Relaxed structures: I4/mmm In(110) on Fm-3m Ir2P(111)

6 cells of In(110) on 5 of Ir2P(111), with [1-1-1] along [1-21]; the film is strained by +2.0% and −2.0% in the plane and +0.3% along its normal. The learned potential PET-MAD placed the film on the substrate, for up to three pairs of terminations. DFT then relaxed up to 6 Å on each side of the interface, with the rest of the substrate held and the rest of the film rigid, and the same atoms of each slab alone.

The interface (In30Ir40P20), relaxed in r2SCAN+rVV10:
90
Lattice="0 6.774 0 -9.7775 -3.387 0 0 0 35.84" pbc="T T F"
Ir -9.774 -1.134 6.671
Ir -5.863 -1.134 6.671
Ir -7.819 2.253 6.671
Ir -3.908 2.253 6.671
Ir -1.952 5.641 6.671
P -7.818 -0.003 7.33
P -3.907 -0.003 7.33
P -9.774 3.384 7.33
P -5.863 3.384 7.33
P -1.952 3.384 7.33
Ir -7.819 -2.26 8.231
Ir -9.774 1.127 8.231
Ir -5.863 1.127 8.231
Ir -1.952 1.127 8.231
Ir -3.908 4.514 8.231
Ir -7.821 -0.001 9.771
Ir -3.91 -0.001 9.771
Ir -9.776 3.386 9.771
Ir -5.865 3.386 9.771
Ir -1.954 3.386 9.771
P -7.822 -2.257 10.59
P -5.866 1.13 10.59
P -1.955 1.13 10.59
P -3.91 4.517 10.59
P 0 4.517 10.59
Ir -5.867 -1.129 11.38
Ir -7.822 2.258 11.38
Ir -3.911 2.258 11.38
Ir 0 2.258 11.38
Ir -1.956 5.645 11.38
Ir -7.822 -2.261 12.983
Ir -5.859 1.134 12.987
Ir -1.962 1.135 12.987
Ir -3.91 4.519 12.986
Ir 0 4.514 12.985
P -5.862 -1.127 13.774
P -7.816 2.261 13.77
P -3.912 2.266 13.785
P -0.007 2.262 13.772
P -1.962 5.646 13.775
Ir -7.816 -0.002 14.569
Ir -3.912 0.003 14.597
Ir -0.009 0 14.572
Ir -5.861 3.398 14.598
Ir -1.962 3.397 14.601
Ir -5.871 -1.129 16.191
Ir -7.82 2.26 16.161
Ir -3.914 2.259 16.199
Ir -0.003 2.262 16.166
Ir -1.955 5.648 16.193
P -7.827 -0.003 16.924
P 0.001 6.771 16.925
P -3.916 -0.013 16.978
P -5.853 3.407 16.999
P -1.974 3.409 17
Ir -7.849 -2.281 17.809
Ir -9.756 1.115 17.81
Ir -5.885 1.152 17.812
Ir -1.944 1.151 17.81
Ir -3.914 4.53 17.847
In -7.783 2.284 19.5
In -0.049 2.268 19.497
In -1.54 5.848 19.534
In -6.344 -0.902 19.555
In -3.918 1.753 19.61
In -3.938 4.523 20.571
In -8.833 -2.86 21.935
In -8.828 0.559 21.894
In -2.058 2.699 22.144
In -5.789 2.719 22.157
In -5.67 -0.471 22.388
In -2.225 -0.475 22.386
In -7.198 -2.05 24.581
In -7.198 1.337 24.581
In -3.939 1.337 24.581
In -0.68 1.337 24.581
In -3.939 4.724 24.581
In -0.68 4.724 24.581
In -8.827 -0.362 26.923
In -5.568 -0.362 26.923
In -2.309 -0.362 26.923
In -8.827 3.025 26.923
In -5.568 3.025 26.923
In -2.309 3.025 26.923
In -7.197 -2.051 29.266
In -7.197 1.336 29.266
In -3.938 1.336 29.266
In -0.679 1.336 29.266
In -3.938 4.723 29.266
In -0.679 4.723 29.266

The strained slab of I4/mmm In(110) alone (In30), relaxed in r2SCAN+rVV10:
30
Lattice="0 6.774 0 -9.7775 -3.387 0 0 0 22.4" pbc="T T F"
In -7.231 -2.021 6.465
In -7.233 1.361 6.465
In -3.973 1.364 6.466
In -0.713 1.359 6.464
In -3.972 4.746 6.463
In -0.714 4.751 6.464
In -8.862 -0.327 8.828
In -5.601 -0.324 8.828
In -2.343 -0.324 8.827
In -8.859 3.06 8.828
In -5.601 3.065 8.827
In -2.342 3.064 8.827
In -7.225 -1.986 11.194
In -7.225 1.401 11.194
In -3.966 1.401 11.194
In -0.706 1.401 11.194
In -3.966 4.788 11.194
In -0.706 4.788 11.194
In -8.853 -0.297 13.537
In -5.594 -0.298 13.537
In -2.335 -0.298 13.537
In -8.853 3.089 13.537
In -5.594 3.089 13.537
In -2.335 3.089 13.537
In -7.223 -1.987 15.88
In -7.223 1.4 15.88
In -3.964 1.4 15.88
In -0.705 1.4 15.88
In -3.964 4.787 15.88
In -0.705 4.787 15.88
